Relaxed structures: monolayer WSSe (S side down) on Rh(100)

The learned potential PET-MAD placed the sheet on the contact. DFT then relaxed the sheet and the contact's outer planes.

The sheet on a slab of the contact (Rh75S12Se12W12), relaxed in r2SCAN+rVV10:
111
Lattice="0 11.1994 0 -9.699 -5.5997 0 0 0 26.9333" pbc="T T F"
Rh -7.759 -3.733 7.02
Rh -5.819 -1.867 7.02
Rh -7.759 0 7.02
Rh -3.88 0 7.02
Rh 0 0 7.02
Rh -5.819 1.867 7.02
Rh -1.94 1.867 7.02
Rh -7.759 3.733 7.02
Rh -3.88 3.733 7.02
Rh 0 3.733 7.02
Rh -5.819 5.6 7.02
Rh -1.94 5.6 7.02
Rh -3.88 7.466 7.02
Rh 0 7.466 7.02
Rh -1.94 9.333 7.02
Rh -7.759 -1.867 8.824
Rh -3.88 -1.867 8.824
Rh -5.819 0 8.824
Rh -1.94 0 8.824
Rh -7.759 1.867 8.824
Rh -3.88 1.867 8.824
Rh 0 1.867 8.824
Rh -5.819 3.733 8.824
Rh -1.94 3.733 8.824
Rh -7.759 5.6 8.824
Rh -3.88 5.6 8.824
Rh 0 5.6 8.824
Rh -5.819 7.466 8.824
Rh -1.94 7.466 8.824
Rh 0 9.333 8.824
Rh -7.759 -3.733 10.728
Rh -5.819 -1.867 10.728
Rh -7.759 0 10.728
Rh -3.88 0 10.728
Rh 0 0 10.728
Rh -5.819 1.867 10.728
Rh -1.94 1.867 10.728
Rh -7.759 3.733 10.728
Rh -3.88 3.733 10.728
Rh 0 3.733 10.728
Rh -5.819 5.6 10.728
Rh -1.94 5.6 10.728
Rh -3.88 7.466 10.728
Rh 0 7.466 10.728
Rh -1.94 9.333 10.728
Rh -7.759 -1.867 12.617
Rh -3.88 -1.867 12.617
Rh -5.819 0 12.617
Rh -1.94 0 12.617
Rh -7.759 1.867 12.617
Rh -3.88 1.867 12.617
Rh 0 1.867 12.617
Rh -5.819 3.733 12.617
Rh -1.94 3.733 12.617
Rh -7.759 5.6 12.617
Rh -3.88 5.6 12.617
Rh 0 5.6 12.617
Rh -5.819 7.466 12.617
Rh -1.94 7.466 12.617
Rh 0 9.333 12.617
Rh -0.001 3.763 14.43
Rh -0.001 7.427 14.423
Rh -7.774 -3.701 14.479
Rh -5.766 -1.859 14.476
Rh -7.728 -0.004 14.48
Rh -3.839 0.008 14.478
Rh 0.001 0.015 14.496
Rh -5.796 1.858 14.458
Rh -1.923 1.898 14.479
Rh -7.791 3.706 14.483
Rh -3.934 3.74 14.476
Rh -5.86 5.608 14.479
Rh -1.972 5.596 14.479
Rh -3.903 7.458 14.459
Rh -1.906 9.306 14.483
S -8.063 -2.843 16.621
S -6.539 0.038 16.602
S -9.69 0.071 16.605
S -4.88 2.826 16.581
S -1.621 2.758 16.62
S -3.144 5.637 16.604
S -4.803 8.424 16.581
S -9.692 -5.595 16.709
S -3.274 0.013 16.671
S -8.092 2.889 16.656
S -6.41 5.613 16.673
S -1.59 8.488 16.655
W -9.691 -1.855 18.145
W -6.47 -1.853 18.155
W -3.245 -1.845 18.203
W -1.624 0.942 18.209
W -8.092 0.986 18.193
W -4.88 0.966 18.175
W -3.213 3.746 18.156
W -9.691 3.762 18.245
W -6.438 3.755 18.205
W -8.06 6.542 18.21
W -4.803 6.565 18.176
W -1.59 6.586 18.193
Se -9.692 -5.562 19.926
Se -8.08 -2.765 19.864
Se -4.866 -2.78 19.875
Se -9.691 0.006 19.871
Se -6.48 0.01 19.864
Se -3.264 0.029 19.892
Se -8.056 2.826 19.921
Se -4.817 2.82 19.876
Se -1.603 2.834 19.864
Se -6.419 5.629 19.893
Se -3.202 5.61 19.864
Se -1.628 8.425 19.92

The sheet on a slab of the contact (Rh90S12Se12W12), relaxed in r2SCAN+rVV10:
126
Lattice="0 11.1994 0 -9.699 -5.5997 0 0 0 28.8333" pbc="T T F"
Rh -7.759 -1.867 7.03
Rh -3.88 -1.867 7.03
Rh -5.819 0 7.03
Rh -1.94 0 7.03
Rh -7.759 1.867 7.03
Rh -3.88 1.867 7.03
Rh 0 1.867 7.03
Rh -5.819 3.733 7.03
Rh -1.94 3.733 7.03
Rh -7.759 5.6 7.03
Rh -3.88 5.6 7.03
Rh 0 5.6 7.03
Rh -5.819 7.466 7.03
Rh -1.94 7.466 7.03
Rh 0 9.333 7.03
Rh -7.759 -3.733 8.833
Rh -5.819 -1.867 8.833
Rh -7.759 0 8.833
Rh -3.88 0 8.833
Rh 0 0 8.833
Rh -5.819 1.867 8.833
Rh -1.94 1.867 8.833
Rh -7.759 3.733 8.833
Rh -3.88 3.733 8.833
Rh 0 3.733 8.833
Rh -5.819 5.6 8.833
Rh -1.94 5.6 8.833
Rh -3.88 7.466 8.833
Rh 0 7.466 8.833
Rh -1.94 9.333 8.833
Rh -7.759 -1.867 10.723
Rh -3.88 -1.867 10.723
Rh -5.819 0 10.723
Rh -1.94 0 10.723
Rh -7.759 1.867 10.723
Rh -3.88 1.867 10.723
Rh 0 1.867 10.723
Rh -5.819 3.733 10.723
Rh -1.94 3.733 10.723
Rh -7.759 5.6 10.723
Rh -3.88 5.6 10.723
Rh 0 5.6 10.723
Rh -5.819 7.466 10.723
Rh -1.94 7.466 10.723
Rh 0 9.333 10.723
Rh -7.759 -3.733 12.628
Rh -5.819 -1.867 12.628
Rh -7.759 0 12.628
Rh -3.88 0 12.628
Rh 0 0 12.628
Rh -5.819 1.867 12.628
Rh -1.94 1.867 12.628
Rh -7.759 3.733 12.628
Rh -3.88 3.733 12.628
Rh 0 3.733 12.628
Rh -5.819 5.6 12.628
Rh -1.94 5.6 12.628
Rh -3.88 7.466 12.628
Rh 0 7.466 12.628
Rh -1.94 9.333 12.628
Rh -7.759 -1.867 14.501
Rh -3.88 -1.867 14.501
Rh -5.819 0 14.501
Rh -1.94 0 14.501
Rh -7.759 1.867 14.501
Rh -3.88 1.867 14.501
Rh 0 1.867 14.501
Rh -5.819 3.733 14.501
Rh -1.94 3.733 14.501
Rh -7.759 5.6 14.501
Rh -3.88 5.6 14.501
Rh 0 5.6 14.501
Rh -5.819 7.466 14.501
Rh -1.94 7.466 14.501
Rh 0 9.333 14.501
Rh -9.676 -1.871 16.343
Rh -3.881 0.028 16.322
Rh -7.782 3.731 16.345
Rh -3.88 3.695 16.317
Rh -7.718 -3.728 16.369
Rh -5.805 -1.832 16.361
Rh -7.808 0.002 16.356
Rh -5.852 1.864 16.37
Rh -1.909 1.864 16.37
Rh -9.651 5.604 16.355
Rh -5.788 5.569 16.365
Rh -1.969 5.568 16.365
Rh -3.878 7.477 16.38
Rh -0.04 7.472 16.369
Rh -1.953 9.368 16.361
S -5.493 -0.957 18.513
S -2.239 -0.958 18.514
S -8.751 -0.891 18.482
S -7.018 1.919 18.502
S -0.713 1.921 18.5
S -3.864 1.953 18.502
S -8.679 4.706 18.48
S -7.148 -3.703 18.566
S -5.464 4.768 18.55
S -2.266 4.77 18.552
S -3.867 7.488 18.602
S -0.586 7.496 18.568
W -3.865 0.028 20.043
W -8.753 -2.752 20.073
W -5.498 -2.774 20.103
W -7.085 0.03 20.053
W -0.646 0.03 20.052
W -8.678 2.847 20.074
W -5.464 2.867 20.09
W -2.266 2.868 20.09
W -7.118 5.638 20.098
W -3.866 5.646 20.138
W -0.613 5.638 20.101
W -2.235 8.425 20.104
Se -7.136 -3.688 21.788
Se -8.691 -0.896 21.774
Se -5.475 -0.884 21.761
Se -2.255 -0.883 21.761
Se -7.076 1.894 21.762
Se -3.865 1.889 21.768
Se -0.655 1.893 21.762
Se -8.739 4.704 21.772
Se -5.501 4.71 21.815
Se -2.231 4.71 21.816
Se -3.867 7.521 21.82
Se -0.596 7.512 21.79
